Relaxed point defects in AsN35Ga36 (P3m1)

Each is one defect in a periodic cell, named by the atoms that it adds and removes. Nearby atoms may have rearranged, and its site needn't be the most stable one. Unless it was free, the lattice is the bulk crystal's, which may come from another functional.

One interstitial H atom (AsGa36HN35, charge +1), loosely relaxed in r2SCAN:
73
Lattice="-4.8079 -8.3275 0 -9.6158 0 0 0 0 -10.4449" pbc="T T T"
N -11.144 -8.32 -10.396
N -9.613 -5.552 -10.428
N -12.789 -5.499 -10.443
N -7.981 -2.842 -10.395
N -4.808 -2.773 -10.426
N -1.631 -2.826 -10.443
Ga -11.218 -6.46 -9.776
Ga -8.01 -6.478 -9.798
Ga -9.629 -3.708 -9.777
Ga -6.39 -3.717 -9.776
Ga -3.209 -3.697 -9.786
Ga -4.782 -0.932 -9.777
Ga -4.801 -6.244 -9.714
Ga -7.775 -1.061 -9.662
Ga -1.797 -1.044 -9.715
N -11.217 -6.472 -7.819
N -8.019 -6.478 -7.831
N -4.812 -6.434 -7.775
N -9.624 -3.707 -7.82
N -6.403 -3.703 -7.816
N -3.213 -3.702 -7.823
N -1.646 -0.951 -7.775
N -4.805 -0.935 -7.817
N -7.974 -0.951 -7.73
Ga -4.829 -8.32 -7.259
Ga -11.18 -8.306 -7.172
Ga -8.037 -8.314 -7.17
Ga -9.616 -5.552 -7.171
Ga -12.802 -5.538 -7.166
Ga -6.438 -5.542 -7.17
Ga -11.227 -2.806 -7.165
Ga -8.015 -2.824 -7.172
Ga -4.806 -2.779 -7.167
N -4.87 -8.291 -5.256
N -11.221 -8.302 -5.214
N -8.059 -8.302 -5.224
N -9.627 -5.542 -5.201
N -6.455 -5.523 -5.223
N -3.194 -5.533 -5.22
N -8.034 -2.781 -5.213
N -4.822 -2.767 -5.202
N -1.614 -2.793 -5.219
Ga -8.064 -0.892 -4.852
Ga -4.828 -6.408 -4.661
Ga -1.673 -0.941 -4.663
Ga -11.226 -6.46 -4.555
Ga -8.032 -6.465 -4.559
Ga -9.633 -3.699 -4.555
Ga -6.422 -3.694 -4.565
Ga -3.219 -3.693 -4.561
Ga -4.819 -0.918 -4.566
H -7.076 -1.477 -3.232
N -4.791 -6.434 -2.723
N -7.833 -1.026 -2.682
N -1.64 -0.969 -2.726
N -11.218 -6.471 -2.586
N -8.009 -6.483 -2.596
N -9.622 -3.706 -2.586
N -6.41 -3.706 -2.598
N -3.212 -3.701 -2.603
N -4.807 -0.93 -2.599
Ga -4.836 -8.319 -2.36
Ga -6.397 -5.567 -1.972
Ga -3.209 -5.546 -1.96
Ga -1.613 -2.781 -1.96
Ga -3.188 -0.008 -1.972
Ga -11.14 -8.268 -1.877
Ga -9.611 -5.557 -1.938
Ga -8.027 -2.878 -1.875
Ga -4.803 -2.782 -1.943
As -9.567 -0.025 -0.098
N -8.053 -8.326 -0.008
N -6.432 -5.514 -0.007

One interstitial H atom (AsGa36HN35, charge -1), loosely relaxed in r2SCAN:
73
Lattice="-4.8079 -8.3275 0 -9.6158 0 0 0 0 -10.4449" pbc="T T T"
As -4.812 -8.24 -10.435
N -9.617 -5.549 -10.431
N -7.971 -2.824 -10.43
N -1.65 -2.822 -10.43
Ga -11.223 -6.473 -9.814
Ga -8.014 -6.474 -9.812
Ga -9.619 -3.693 -9.801
Ga -6.351 -3.728 -9.778
Ga -3.27 -3.728 -9.781
Ga -4.812 -0.912 -9.808
Ga -4.809 -6.067 -9.654
Ga -7.816 -1.045 -9.698
Ga -1.807 -1.044 -9.699
H -4.809 -4.566 -9.078
N -11.219 -6.482 -7.836
N -8.012 -6.481 -7.835
N -9.616 -3.701 -7.829
N -6.451 -3.682 -7.78
N -3.166 -3.682 -7.784
N -7.972 -0.959 -7.751
N -1.642 -0.957 -7.751
N -4.807 -0.932 -7.833
N -4.808 -6.484 -7.689
Ga -11.2 -8.323 -7.172
Ga -8.031 -8.323 -7.172
Ga -9.616 -5.551 -7.201
Ga -12.809 -5.54 -7.165
Ga -6.422 -5.54 -7.164
Ga -4.808 -2.791 -7.191
Ga -9.615 -0.019 -7.211
Ga -11.207 -2.799 -7.148
Ga -8.025 -2.8 -7.147
N -11.205 -8.313 -5.224
N -8.033 -8.313 -5.225
N -12.798 -5.536 -5.213
N -9.618 -5.543 -5.227
N -6.44 -5.536 -5.212
N -11.207 -2.792 -5.201
N -8.028 -2.793 -5.199
N -4.81 -2.771 -5.219
N -9.619 -0.011 -5.226
Ga -4.811 -6.453 -4.656
Ga -11.211 -6.471 -4.573
Ga -8.027 -6.471 -4.571
Ga -6.414 -3.694 -4.571
Ga -3.206 -3.693 -4.572
Ga -7.995 -0.936 -4.629
Ga -4.811 -0.922 -4.575
Ga -1.628 -0.936 -4.629
Ga -9.618 -3.706 -4.539
N -4.808 -6.431 -2.72
N -7.971 -0.952 -2.69
N -1.645 -0.951 -2.689
N -11.208 -6.485 -2.62
N -8.025 -6.485 -2.618
N -9.616 -3.701 -2.577
N -6.41 -3.696 -2.62
N -3.206 -3.695 -2.622
N -4.809 -0.915 -2.628
Ga -4.808 -8.324 -2.257
Ga -12.819 -5.556 -1.996
Ga -6.412 -5.557 -1.995
Ga -4.808 -2.764 -1.986
Ga -6.414 -0.006 -1.97
Ga -3.203 -0.005 -1.971
Ga -9.617 -5.557 -1.943
Ga -8.001 -2.773 -1.948
Ga -1.615 -2.772 -1.948
N -12.726 -5.515 -0.076
N -6.509 -5.516 -0.073
N -4.811 -2.708 -0.051
N -11.17 -8.321 -0.004
N -8.069 -8.321 -0.005

One interstitial H atom (AsGa36HN35, atomic moments summing to 0.7 μB), relaxed in r2SCAN:
73
Lattice="-4.8079 -8.3275 0 -9.6158 0 0 0 0 -10.4449" pbc="T T T"
N -9.618 -5.543 -10.432
Ga -11.218 -6.477 -9.805
Ga -8.019 -6.476 -9.805
Ga -9.618 -3.69 -9.803
Ga -6.413 -3.693 -9.809
Ga -3.204 -3.691 -9.811
Ga -4.811 -0.919 -9.801
Ga -4.811 -6.123 -9.669
Ga -7.813 -1.029 -9.693
Ga -1.809 -1.026 -9.693
H -4.807 -4.591 -8.941
N -11.218 -6.485 -7.835
N -8.015 -6.484 -7.835
N -9.617 -3.707 -7.834
N -6.422 -3.7 -7.814
N -3.197 -3.702 -7.818
N -7.968 -0.963 -7.753
N -1.648 -0.962 -7.754
N -4.808 -0.933 -7.831
N -4.809 -6.472 -7.707
Ga -11.196 -8.323 -7.163
Ga -8.036 -8.322 -7.163
Ga -12.794 -5.55 -7.153
Ga -9.616 -5.557 -7.191
Ga -6.439 -5.549 -7.152
Ga -11.212 -2.806 -7.156
Ga -8.021 -2.806 -7.155
Ga -4.808 -2.775 -7.172
Ga -9.616 -0.029 -7.217
N -11.202 -8.312 -5.22
N -8.037 -8.311 -5.22
N -12.798 -5.537 -5.213
N -9.619 -5.547 -5.221
N -6.441 -5.536 -5.212
N -11.216 -2.796 -5.213
N -8.023 -2.796 -5.213
N -4.811 -2.772 -5.213
N -0.004 -0.003 -5.239
Ga -4.812 -6.447 -4.655
Ga -11.211 -6.472 -4.564
Ga -8.027 -6.472 -4.563
Ga -9.619 -3.708 -4.555
Ga -6.414 -3.695 -4.565
Ga -3.209 -3.695 -4.566
Ga -7.993 -0.935 -4.642
Ga -4.811 -0.922 -4.565
Ga -1.631 -0.935 -4.642
N -4.808 -6.425 -2.718
N -7.972 -0.948 -2.702
N -1.642 -0.947 -2.701
N -11.211 -6.483 -2.605
N -8.02 -6.483 -2.605
N -9.616 -3.701 -2.592
N -6.41 -3.696 -2.612
N -3.205 -3.695 -2.612
N -4.807 -0.925 -2.613
Ga -4.807 -8.32 -2.289
Ga -6.408 -5.555 -1.995
Ga -3.208 -5.554 -1.997
Ga -8.009 -2.766 -1.973
Ga -4.808 -2.772 -1.977
Ga -1.607 -2.765 -1.973
Ga -6.415 -0.008 -1.972
Ga -3.2 -0.008 -1.972
Ga -9.616 -5.553 -1.946
N -11.167 -8.322 -0.004
N -8.071 -8.322 -0.004
As -4.81 -8.245 -0.019
N -12.747 -5.495 -0.047
N -6.488 -5.498 -0.045
N -7.996 -2.798 -0.003
N -4.809 -2.751 -0.016
N -1.621 -2.796 -0.005
